Relaxed structures: R-3m PtCoO2(0001) on I4/mmm Ca4As2O(001)

15 cells of PtCoO2(0001) on 5 of Ca4As2O(001), with [5-720] along [2-10]; the film is strained by +1.8% and −2.1% in the plane and +0.3% along its normal. The learned potential PET-MAD placed the film on the substrate, for up to three pairs of terminations. DFT then relaxed up to 6 Å on each side of the interface, with the rest of the substrate held and the rest of the film rigid, and the same atoms of each slab alone.

The interface (30 As, 60 Ca, 30 Co, 75 O and 30 Pt atoms), relaxed in r2SCAN+rVV10:
225
Lattice="4.5304 9.0607 0 -9.0607 4.5304 0 0 0 46.08" pbc="T T F"
Ca 0.002 0.004 6.863
Ca -4.529 4.535 6.863
Ca 0.001 4.535 6.863
Ca -4.529 9.065 6.863
Ca 0.002 9.065 6.863
As -2.268 2.263 7.269
As -6.798 6.793 7.269
As -2.268 6.793 7.269
As 2.263 6.793 7.269
As -2.268 11.324 7.269
O -4.531 4.529 9.334
O -0.001 4.529 9.334
O -4.531 9.06 9.334
O -0.001 9.06 9.334
O 4.53 9.06 9.334
Ca -0.003 2.265 9.384
Ca -6.798 4.53 9.381
Ca -2.268 4.53 9.381
Ca 2.263 4.53 9.381
Ca -4.533 6.795 9.384
Ca -0.003 6.795 9.384
Ca -2.268 9.061 9.381
Ca 2.263 9.061 9.381
Ca -4.533 11.326 9.384
Ca -0.003 11.326 9.384
As -2.265 2.265 11.482
As -6.796 6.795 11.482
As -2.265 6.795 11.482
As 2.265 6.795 11.482
As -2.265 11.326 11.482
Ca 0 0 12.011
Ca -4.53 4.53 12.011
Ca 0 4.53 12.011
Ca -4.53 9.061 12.011
Ca 0 9.061 12.011
Ca -2.265 2.265 14.427
Ca -6.796 6.795 14.427
Ca -2.265 6.795 14.427
Ca 2.265 6.795 14.427
Ca -2.265 11.326 14.427
As 0 0 14.956
As -4.53 4.53 14.956
As 0 4.53 14.956
As -4.53 9.061 14.956
As 0 9.061 14.956
Ca -4.53 2.265 17.059
O -2.265 2.265 17.059
Ca 0 2.265 17.059
Ca -6.796 4.53 17.059
Ca -2.265 4.53 17.059
Ca 2.265 4.53 17.059
O -6.796 6.795 17.059
Ca -4.53 6.795 17.059
O -2.265 6.795 17.059
Ca 0 6.795 17.059
O 2.265 6.795 17.059
Ca -2.265 9.061 17.059
Ca 2.265 9.061 17.059
Ca -4.53 11.326 17.059
O -2.265 11.326 17.059
As 0 0 19.161
As -4.53 4.53 19.161
As 0 4.53 19.161
As -4.53 9.061 19.161
As 0 9.061 19.161
Ca -2.265 2.265 19.69
Ca -6.796 6.795 19.69
Ca -2.265 6.795 19.69
Ca 2.265 6.795 19.69
Ca -2.265 11.326 19.69
Ca 0 0 22.106
Ca -4.53 4.53 22.106
Ca 0 4.53 22.106
Ca -4.53 9.061 22.106
Ca 0 9.061 22.106
As -2.265 2.265 22.635
As -6.796 6.795 22.635
As -2.265 6.795 22.635
As 2.265 6.795 22.635
As -2.265 11.326 22.635
O -4.501 4.512 24.543
O -4.519 9.053 24.531
O 0.024 4.536 24.599
Ca -4.525 6.771 24.601
Ca -2.27 9.086 24.625
O -0.004 9.055 24.593
O 4.504 9.068 24.575
Ca 0.054 2.267 24.693
Ca -6.791 4.527 24.716
Ca -2.241 4.485 24.693
Ca -0.02 6.795 24.735
Ca -6.766 9.049 24.707
Ca 2.25 9.099 24.703
Ca -4.533 11.323 24.705
Ca -0.031 11.328 24.692
As -6.664 6.835 26.739
As -2.388 11.336 26.728
As -2.265 2.258 27.058
Ca -4.443 4.534 27.132
As -2.126 6.622 27.065
Ca 0.015 0.054 27.159
Ca 0.033 4.43 27.214
Ca -4.24 8.685 27.161
Ca -0.217 9.217 27.19
As 2.114 6.929 27.339
Pt -3.598 6.501 29.248
Pt -6.294 7.116 29.195
Pt -2.669 11.353 29.199
Pt -1.878 1.133 29.29
Pt -2.573 3.738 29.255
Pt 1.745 5.383 29.301
Pt -1.007 6.084 29.307
Pt 3.592 7.479 29.299
Pt -1.944 8.693 29.299
Pt -0.011 10.86 29.32
Pt 0.086 2.973 29.372
Pt -5.491 4.335 29.406
Pt -7.989 5.04 29.404
Pt 0.969 8 29.352
Pt -4.667 9.481 29.449
O -1.785 1.067 31.415
O -2.689 3.819 31.404
O 1.823 5.284 31.418
O -0.868 5.923 31.408
O -3.62 6.524 31.411
O -6.304 7.128 31.398
O 3.678 7.446 31.43
O 0.902 8.063 31.436
O -2.692 11.36 31.403
O 0.03 3.208 31.487
O -5.395 4.421 31.528
O -8.141 5.01 31.526
O -1.797 8.654 31.472
O -4.49 9.223 31.524
O 0.015 10.751 31.483
Co -1.5 2.695 32.396
Co -4.211 3.304 32.425
Co -6.937 3.897 32.435
Co 0.311 4.808 32.405
Co -2.406 5.412 32.377
Co -5.118 6.022 32.414
Co -7.837 6.624 32.425
Co 2.119 6.921 32.383
Co -0.602 7.533 32.403
Co -3.312 8.127 32.427
Co -6.034 8.724 32.409
Co 3.933 9.032 32.421
Co 1.21 9.643 32.408
Co -1.503 10.245 32.413
Co -4.212 10.85 32.414
O -0.317 1.585 33.387
O -3.017 2.178 33.379
O 1.499 3.702 33.384
O -1.223 4.302 33.372
O -3.916 4.915 33.383
O -6.643 5.509 33.394
O 0.601 6.418 33.369
O -2.117 7 33.377
O -4.845 7.623 33.388
O 2.398 8.511 33.374
O -0.313 9.131 33.386
O -3.028 9.736 33.392
O -5.755 10.344 33.374
O -1.206 11.846 33.391
O -3.941 12.45 33.39
Pt -0.305 1.583 35.386
Pt -3.023 2.188 35.386
Pt 1.507 3.698 35.386
Pt -1.211 4.302 35.386
Pt -3.929 4.906 35.386
Pt -6.648 5.51 35.386
Pt 0.601 6.416 35.386
Pt -2.117 7.02 35.386
Pt -4.835 7.624 35.386
Pt 2.413 8.53 35.386
Pt -0.305 9.134 35.386
Pt -3.023 9.738 35.386
Pt -5.741 10.342 35.386
Pt -1.211 11.852 35.386
Pt -3.929 12.456 35.386
O -0.3 1.589 37.357
O -3.018 2.193 37.357
O 1.512 3.703 37.357
O -1.206 4.307 37.357
O -3.924 4.911 37.357
O -6.642 5.515 37.357
O 0.606 6.422 37.357
O -2.112 7.026 37.357
O -4.83 7.63 37.357
O 2.418 8.536 37.357
O -0.3 9.14 37.357
O -3.018 9.744 37.357
O -5.736 10.348 37.357
O -1.206 11.858 37.357
O -3.924 12.462 37.357
Co -1.83 1.079 38.358
Co -0.017 3.193 38.358
Co -2.736 3.797 38.358
Co -5.454 4.401 38.358
Co -8.172 5.005 38.358
Co 1.795 5.307 38.358
Co -0.924 5.911 38.358
Co -3.642 6.515 38.358
Co -6.36 7.119 38.358
Co 3.607 7.421 38.358
Co 0.889 8.025 38.358
Co -1.829 8.63 38.358
Co -4.548 9.234 38.358
Co -0.017 10.744 38.358
Co -2.736 11.348 38.358
O -1.538 2.686 39.231
O -4.256 3.29 39.231
O -6.975 3.894 39.231
O 0.274 4.8 39.231
O -2.444 5.404 39.231
O -5.163 6.008 39.231
O -7.881 6.612 39.231
O 2.086 6.914 39.231
O -0.632 7.518 39.231
O -3.35 8.122 39.231
O -6.069 8.726 39.231
O 3.898 9.028 39.231
O 1.18 9.632 39.231
O -1.538 10.236 39.231
O -4.256 10.841 39.231

The strained slab of R-3m PtCoO2(0001) alone (30 Co, 60 O and 30 Pt atoms), relaxed in r2SCAN+rVV10:
120
Lattice="4.5304 9.0607 0 -9.0607 4.5304 0 0 0 23.04" pbc="T T F"
Pt -1.777 1.074 6.615
Pt 0.035 3.188 6.615
Pt -2.683 3.792 6.615
Pt -5.401 4.396 6.615
Pt -8.12 5 6.615
Pt 1.847 5.302 6.615
Pt -0.871 5.906 6.615
Pt -3.589 6.51 6.615
Pt -6.308 7.114 6.615
Pt 3.659 7.416 6.615
Pt 0.941 8.02 6.615
Pt -1.777 8.624 6.615
Pt -4.495 9.228 6.615
Pt 0.035 10.738 6.615
Pt -2.683 11.343 6.615
O -1.775 1.073 8.66
O 0.037 3.188 8.66
O -2.682 3.792 8.66
O -5.4 4.396 8.66
O -8.118 5 8.66
O 1.849 5.302 8.66
O -0.869 5.906 8.66
O -3.588 6.51 8.66
O -6.306 7.114 8.66
O 3.661 7.416 8.66
O 0.943 8.02 8.66
O -1.775 8.624 8.66
O -4.494 9.228 8.66
O 0.037 10.738 8.66
O -2.682 11.342 8.66
Co -1.491 2.678 9.627
Co -4.209 3.282 9.627
Co -6.927 3.886 9.627
Co 0.321 4.792 9.627
Co -2.397 5.396 9.627
Co -5.115 6 9.627
Co -7.833 6.604 9.627
Co 2.134 6.907 9.627
Co -0.585 7.511 9.627
Co -3.303 8.115 9.627
Co -6.021 8.719 9.627
Co 3.946 9.021 9.627
Co 1.227 9.625 9.627
Co -1.491 10.229 9.627
Co -4.209 10.833 9.627
O -0.3 1.565 10.602
O -3.018 2.169 10.602
O 1.512 3.679 10.602
O -1.206 4.283 10.602
O -3.924 4.887 10.602
O -6.642 5.491 10.602
O 0.606 6.398 10.602
O -2.112 7.002 10.602
O -4.83 7.606 10.602
O 2.418 8.512 10.602
O -0.3 9.116 10.602
O -3.018 9.72 10.602
O -5.736 10.324 10.602
O -1.206 11.834 10.602
O -3.924 12.438 10.602
Pt -0.297 1.565 12.605
Pt -3.015 2.17 12.605
Pt 1.515 3.68 12.605
Pt -1.203 4.284 12.605
Pt -3.921 4.888 12.605
Pt -6.639 5.492 12.605
Pt 0.609 6.398 12.605
Pt -2.109 7.002 12.605
Pt -4.827 7.606 12.605
Pt 2.421 8.512 12.605
Pt -0.297 9.116 12.605
Pt -3.015 9.72 12.605
Pt -5.733 10.324 12.605
Pt -1.203 11.834 12.605
Pt -3.921 12.438 12.605
O -0.292 1.571 14.576
O -3.01 2.175 14.576
O 1.521 3.685 14.576
O -1.198 4.289 14.576
O -3.916 4.893 14.576
O -6.634 5.497 14.576
O 0.614 6.404 14.576
O -2.104 7.008 14.576
O -4.822 7.612 14.576
O 2.427 8.518 14.576
O -0.292 9.122 14.576
O -3.01 9.726 14.576
O -5.728 10.33 14.576
O -1.198 11.84 14.576
O -3.916 12.444 14.576
Co -1.821 1.061 15.577
Co -0.009 3.175 15.577
Co -2.727 3.779 15.577
Co -5.446 4.383 15.577
Co -8.164 4.987 15.577
Co 1.803 5.289 15.577
Co -0.915 5.893 15.577
Co -3.634 6.497 15.577
Co -6.352 7.101 15.577
Co 3.615 7.403 15.577
Co 0.897 8.008 15.577
Co -1.821 8.611 15.577
Co -4.54 9.216 15.577
Co -0.009 10.726 15.577
Co -2.727 11.33 15.577
O -1.53 2.668 16.45
O -4.248 3.272 16.45
O -6.966 3.876 16.45
O 0.282 4.782 16.45
O -2.436 5.386 16.45
O -5.154 5.99 16.45
O -7.873 6.594 16.45
O 2.094 6.896 16.45
O -0.624 7.5 16.45
O -3.342 8.104 16.45
O -6.06 8.708 16.45
O 3.906 9.01 16.45
O 1.188 9.614 16.45
O -1.53 10.218 16.45
O -4.248 10.822 16.45

The interface (30 As, 60 Ca, 30 Co, 75 O and 30 Pt atoms), relaxed in r2SCAN+rVV10:
225
Lattice="4.5304 9.0607 0 -9.0607 4.5304 0 0 0 46.08" pbc="T T F"
Ca 0.002 0.004 6.581
Ca -4.529 4.535 6.581
Ca 0.001 4.535 6.581
Ca -4.529 9.065 6.581
Ca 0.002 9.065 6.581
As -2.268 2.263 6.987
As -6.798 6.793 6.987
As -2.268 6.793 6.987
As 2.263 6.793 6.987
As -2.268 11.324 6.987
Ca -0.003 2.265 9.102
Ca -6.798 4.53 9.099
O -4.531 4.529 9.052
Ca -2.268 4.53 9.099
O -0.001 4.529 9.052
Ca 2.263 4.53 9.099
Ca -4.533 6.795 9.102
Ca -0.003 6.795 9.102
O -4.531 9.06 9.052
Ca -2.268 9.061 9.099
O -0.001 9.06 9.052
Ca 2.263 9.061 9.099
O 4.53 9.06 9.052
Ca -4.533 11.326 9.102
Ca -0.003 11.326 9.102
As -2.265 2.265 11.2
As -6.796 6.795 11.2
As -2.265 6.795 11.2
As 2.265 6.795 11.2
As -2.265 11.326 11.2
Ca 0 0 11.729
Ca -4.53 4.53 11.729
Ca 0 4.53 11.729
Ca -4.53 9.061 11.729
Ca 0 9.061 11.729
Ca -2.265 2.265 14.145
Ca -6.796 6.795 14.145
Ca -2.265 6.795 14.145
Ca 2.265 6.795 14.145
Ca -2.265 11.326 14.145
As 0 0 14.674
As -4.53 4.53 14.674
As 0 4.53 14.674
As -4.53 9.061 14.674
As 0 9.061 14.674
Ca -4.53 2.265 16.776
O -2.265 2.265 16.776
Ca 0 2.265 16.776
Ca -6.796 4.53 16.776
Ca -2.265 4.53 16.776
Ca 2.265 4.53 16.776
O -6.796 6.795 16.776
Ca -4.53 6.795 16.776
O -2.265 6.795 16.776
Ca 0 6.795 16.776
O 2.265 6.795 16.776
Ca -2.265 9.061 16.776
Ca 2.265 9.061 16.776
Ca -4.53 11.326 16.776
O -2.265 11.326 16.776
As 0 0 18.879
As -4.53 4.53 18.879
As 0 4.53 18.879
As -4.53 9.061 18.879
As 0 9.061 18.879
Ca -2.265 2.265 19.408
Ca -6.796 6.795 19.408
Ca -2.265 6.795 19.408
Ca 2.265 6.795 19.408
Ca -2.265 11.326 19.408
Ca 0 0 21.824
Ca -4.53 4.53 21.824
Ca 0 4.53 21.824
Ca -4.53 9.061 21.824
Ca 0 9.061 21.824
As -2.265 2.265 22.353
As -6.796 6.795 22.353
As -2.265 6.795 22.353
As 2.265 6.795 22.353
As -2.265 11.326 22.353
O -9.045 4.53 24.115
O -4.524 4.53 24.11
O 0.016 4.541 24.105
O -4.517 9.069 24.127
O -0.011 9.067 24.109
Ca -4.515 2.268 24.402
Ca -2.246 4.515 24.438
Ca -4.521 6.786 24.439
Ca -0.014 6.809 24.435
Ca 2.271 9.066 24.415
Ca 0.002 2.276 24.459
Ca -6.786 4.548 24.497
Ca 2.28 4.557 24.46
Ca -2.267 9.047 24.511
Ca -4.498 11.335 24.547
As -2.262 2.212 26.361
As -2.253 6.717 26.407
As -6.831 6.825 26.405
As 2.264 6.887 26.4
As -2.17 11.389 26.498
Ca -4.018 4.187 27.742
Ca -0.23 0.362 27.781
Ca 0.226 5.14 27.791
Ca -0.025 9.485 27.821
Ca -4.526 8.239 27.881
O -1.511 1.546 29.52
O -4.265 2.193 29.461
O 0.267 3.709 29.526
O -2.47 4.301 29.494
O -5.163 4.907 29.528
O -7.91 5.497 29.523
O 2.042 5.79 29.522
O -0.623 6.397 29.527
O -3.382 7.035 29.515
O -6.059 7.632 29.521
O 3.897 7.953 29.516
O 1.165 8.535 29.503
O -1.539 9.133 29.505
O -4.265 9.739 29.516
O -2.452 11.851 29.53
Co -0.351 0.469 30.54
Co -1.261 3.18 30.469
Co -3.974 3.79 30.514
Co -6.697 4.391 30.469
Co 0.553 5.3 30.537
Co -2.171 5.907 30.472
Co -4.888 6.513 30.502
Co -7.598 7.113 30.473
Co 2.362 7.414 30.462
Co -0.351 8.017 30.493
Co -3.065 8.631 30.493
Co -5.798 9.24 30.493
Co 1.472 10.133 30.476
Co -1.267 10.751 30.47
Co -3.972 11.349 30.461
O -0.062 2.094 31.467
O -2.779 2.669 31.457
O -5.506 3.284 31.462
O 1.75 4.176 31.473
O -1 4.787 31.465
O -3.691 5.394 31.467
O -6.421 5.999 31.462
O 0.845 6.916 31.47
O -1.879 7.506 31.46
O -4.593 8.125 31.467
O 2.636 9.015 31.468
O -0.066 9.632 31.454
O -2.783 10.237 31.457
O -5.51 10.85 31.454
O -3.679 12.934 31.468
Pt -2.777 2.676 33.447
Pt -5.498 3.285 33.448
Pt -0.98 4.795 33.449
Pt -6.409 6.005 33.448
Pt -1.873 7.513 33.447
Pt -0.063 9.63 33.444
Pt -2.779 10.236 33.446
Pt -5.503 10.843 33.444
Pt -0.06 2.087 33.45
Pt 1.754 4.187 33.453
Pt -3.687 5.399 33.451
Pt 0.845 6.914 33.451
Pt -4.589 8.122 33.45
Pt 2.651 9.024 33.451
Pt -3.679 12.942 33.45
O -0.058 2.08 35.452
O -2.776 2.684 35.452
O -5.494 3.288 35.452
O 1.754 4.194 35.452
O -0.964 4.798 35.452
O -3.682 5.402 35.452
O -6.4 6.006 35.452
O 0.848 6.912 35.452
O -1.87 7.516 35.452
O -4.588 8.12 35.452
O 2.661 9.026 35.452
O -0.058 9.63 35.452
O -2.776 10.235 35.452
O -5.494 10.839 35.452
O -3.682 12.953 35.452
Co -1.586 1.571 36.417
Co -4.305 2.175 36.417
Co 0.226 3.685 36.417
Co -2.493 4.289 36.417
Co -5.211 4.893 36.417
Co -7.929 5.497 36.417
Co 2.038 5.799 36.417
Co -0.68 6.403 36.417
Co -3.399 7.007 36.417
Co -6.117 7.611 36.417
Co 3.85 7.913 36.417
Co 1.132 8.517 36.417
Co -1.586 9.121 36.417
Co -4.305 9.725 36.417
Co -2.493 11.839 36.417
O -0.394 0.458 37.355
O -1.3 3.176 37.355
O -4.018 3.78 37.355
O -6.737 4.384 37.355
O 0.512 5.29 37.355
O -2.206 5.894 37.355
O -4.925 6.498 37.355
O -7.643 7.102 37.355
O 2.324 7.404 37.355
O -0.394 8.008 37.355
O -3.112 8.612 37.355
O -5.831 9.216 37.355
O 1.418 10.123 37.355
O -1.3 10.727 37.355
O -4.018 11.331 37.355
Pt -0.387 0.481 39.462
Pt -1.293 3.199 39.462
Pt -4.011 3.803 39.462
Pt -6.73 4.407 39.462
Pt 0.519 5.313 39.462
Pt -2.199 5.917 39.462
Pt -4.918 6.521 39.462
Pt -7.636 7.125 39.462
Pt 2.331 7.427 39.462
Pt -0.387 8.031 39.462
Pt -3.105 8.635 39.462
Pt -5.824 9.239 39.462
Pt 1.425 10.145 39.462
Pt -1.293 10.749 39.462
Pt -4.011 11.354 39.462

The strained slab of R-3m PtCoO2(0001) alone (30 Co, 60 O and 30 Pt atoms), relaxed in r2SCAN+rVV10:
120
Lattice="4.5304 9.0607 0 -9.0607 4.5304 0 0 0 23.04" pbc="T T F"
O -1.524 1.598 6.566
O -4.242 2.202 6.566
O 0.288 3.713 6.566
O -2.43 4.317 6.566
O -5.148 4.921 6.566
O -7.866 5.525 6.566
O 2.1 5.827 6.566
O -0.618 6.431 6.566
O -3.336 7.035 6.566
O -6.054 7.639 6.566
O 3.913 7.941 6.566
O 1.195 8.545 6.566
O -1.524 9.149 6.566
O -4.242 9.753 6.566
O -2.43 11.867 6.566
Co -0.327 0.487 7.451
Co -1.234 3.205 7.451
Co -3.952 3.809 7.451
Co -6.67 4.413 7.451
Co 0.579 5.319 7.451
Co -2.14 5.923 7.451
Co -4.858 6.527 7.451
Co -7.576 7.131 7.451
Co 2.391 7.433 7.452
Co -0.327 8.037 7.451
Co -3.046 8.642 7.452
Co -5.764 9.246 7.451
Co 1.485 10.152 7.451
Co -1.234 10.756 7.452
Co -3.952 11.36 7.451
O -0.045 2.091 8.458
O -2.763 2.695 8.458
O -5.481 3.299 8.458
O 1.767 4.205 8.458
O -0.951 4.809 8.458
O -3.669 5.413 8.458
O -6.388 6.018 8.458
O 0.861 6.924 8.458
O -1.857 7.528 8.458
O -4.575 8.132 8.458
O 2.673 9.038 8.458
O -0.045 9.642 8.458
O -2.763 10.246 8.458
O -5.481 10.85 8.458
O -3.669 12.964 8.458
Pt -0.041 2.091 10.437
Pt -2.759 2.695 10.437
Pt -5.478 3.299 10.437
Pt 1.771 4.205 10.437
Pt -0.947 4.809 10.437
Pt -3.665 5.413 10.437
Pt -6.384 6.018 10.437
Pt 0.865 6.923 10.437
Pt -1.853 7.528 10.437
Pt -4.571 8.132 10.437
Pt 2.677 9.038 10.437
Pt -0.041 9.642 10.437
Pt -2.759 10.246 10.437
Pt -5.478 10.85 10.437
Pt -3.665 12.964 10.437
O -0.041 2.091 12.441
O -2.759 2.695 12.441
O -5.478 3.299 12.441
O 1.771 4.205 12.441
O -0.947 4.809 12.441
O -3.665 5.413 12.441
O -6.384 6.017 12.441
O 0.865 6.923 12.441
O -1.853 7.527 12.441
O -4.571 8.131 12.441
O 2.677 9.038 12.441
O -0.041 9.642 12.441
O -2.759 10.246 12.441
O -5.478 10.85 12.441
O -3.665 12.964 12.441
Co -1.57 1.582 13.405
Co -4.288 2.186 13.405
Co 0.242 3.696 13.405
Co -2.476 4.3 13.405
Co -5.194 4.904 13.405
Co -7.912 5.508 13.405
Co 2.054 5.81 13.405
Co -0.664 6.414 13.405
Co -3.382 7.018 13.405
Co -6.1 7.622 13.405
Co 3.867 7.924 13.405
Co 1.148 8.528 13.405
Co -1.57 9.132 13.405
Co -4.288 9.736 13.405
Co -2.476 11.85 13.405
O -0.378 0.469 14.344
O -1.284 3.187 14.344
O -4.002 3.791 14.344
O -6.72 4.395 14.344
O 0.528 5.301 14.344
O -2.19 5.905 14.344
O -4.908 6.509 14.344
O -7.626 7.113 14.344
O 2.341 7.415 14.344
O -0.378 8.019 14.344
O -3.096 8.623 14.344
O -5.814 9.227 14.344
O 1.435 10.134 14.344
O -1.284 10.738 14.344
O -4.002 11.342 14.344
Pt -0.371 0.492 16.451
Pt -1.277 3.21 16.451
Pt -3.995 3.814 16.451
Pt -6.713 4.418 16.451
Pt 0.535 5.324 16.451
Pt -2.183 5.928 16.451
Pt -4.901 6.532 16.451
Pt -7.619 7.136 16.451
Pt 2.348 7.438 16.451
Pt -0.371 8.042 16.451
Pt -3.089 8.646 16.451
Pt -5.807 9.25 16.451
Pt 1.441 10.156 16.451
Pt -1.277 10.761 16.451
Pt -3.995 11.365 16.451
